Relaxed structures from a DFT study of SiF2 adsorbed on bare monoclinic HfO2(-111)

They can include metastable forms and reference structures, such as a clean host or a free molecule. Learned potentials proposed many of the starting structures, and made any amorphous part.

A slab (F2Hf36O72Si), relaxed in r2SCAN+rVV10 with the first 36 atoms held:
111
Lattice="11.8704 0 0 -4.9449 11.0328 0 0 0 26" pbc="T T F"
O 7.925 3.174 5
O 2.319 6.852 5
O -3.286 10.529 5
O 10.59 0.415 5.448
O 4.985 4.093 5.448
O -0.62 7.771 5.448
O 4.385 0.5 5.553
O -1.22 4.177 5.553
O 5.045 7.855 5.553
O 8.164 0.628 5.949
Hf 9.442 2.306 5.904
O 2.559 4.306 5.949
Hf 3.837 5.984 5.904
O -3.046 7.983 5.949
Hf -1.768 9.662 5.904
O 1.771 1.988 6.135
O 8.036 5.665 6.135
O 2.431 9.343 6.135
Hf 3.791 2.556 6.16
Hf -1.815 6.234 6.16
Hf 4.451 9.911 6.16
Hf 6.25 0.095 6.445
Hf 0.579 0.316 6.425
Hf 0.645 3.773 6.445
Hf 6.844 3.994 6.425
Hf 6.91 7.45 6.445
Hf 1.239 7.671 6.425
O 5.826 2.099 6.943
O 0.221 5.776 6.943
O 6.486 9.454 6.943
O -0.571 2.208 7.154
O 5.695 5.886 7.154
O 0.089 9.564 7.154
O 8.513 3.061 7.492
O 2.908 6.738 7.492
O -2.697 10.416 7.492
O 3.766 2.936 8.121
O -1.868 6.576 8.134
O 4.392 10.248 8.137
O 6.63 0.179 8.505
O 1.017 3.882 8.498
O 7.301 7.543 8.502
O 0.227 0.232 8.64
O 6.509 3.946 8.736
O 0.887 7.619 8.729
Hf 5.454 2.041 9.048
Hf -0.122 5.681 9.03
Hf 6.147 9.39 9.028
O -1.406 4.112 9.229
O 4.878 7.795 9.205
O 4.222 0.43 9.259
Hf -0.283 2.179 9.307
Hf 5.989 5.921 9.261
Hf 0.362 9.588 9.253
Hf 8.544 3.529 9.491
Hf 2.937 7.206 9.487
Hf -2.712 10.908 9.487
O 9.613 1.663 9.579
O 4.052 5.384 9.561
O -1.581 9.053 9.598
Hf 8.36 0.076 9.747
Hf 2.77 3.794 9.744
Hf -2.836 7.437 9.749
O 1.884 1.912 9.896
O 2.435 9.184 10.048
O 8.044 5.513 10.061
O 7.191 1.914 10.321
O 1.611 5.607 10.303
O -3.975 9.282 10.292
O -1.079 6.601 10.635
O 4.524 2.944 10.654
O 5.163 10.239 10.654
O -0.363 2.793 11.296
O 6.02 6.389 11.271
O 0.41 9.92 11.309
O 3.199 7.247 11.635
O 8.772 3.555 11.663
O 2.59 0.062 11.752
O 2.399 3.628 11.846
O -3.173 7.375 11.851
O 3.049 11.019 11.854
Hf 1.216 1.631 11.979
Hf 7.654 5.472 12.336
Hf 2.16 9.057 12.303
Hf -3.608 9.411 12.331
Hf 7.53 1.98 12.356
Hf 1.988 5.653 12.376
Hf -1.139 6.889 12.592
Hf 5.145 10.585 12.616
Hf 4.44 3.316 12.652
O 6.468 3.772 12.693
O 0.014 5.122 12.726
O 0.889 7.43 12.703
O 6.377 8.825 12.737
Hf -1.315 3.544 12.849
Hf 5.094 7.162 12.848
O 0.225 0.103 12.938
O 5.472 1.455 12.855
Hf -0.418 10.626 12.897
O 3.964 5.313 13.111
O 9.452 1.612 13.205
O -1.725 8.957 13.222
O -2.364 5.364 13.327
O 3.979 9.036 13.327
O 0.447 2.681 13.842
O 6.6 6.303 13.77
O 1.113 9.897 13.793
O 3.175 2.528 14.143
F 1.838 4.731 14.583
Si 1.771 3.097 14.668
F 1.565 2.824 16.202
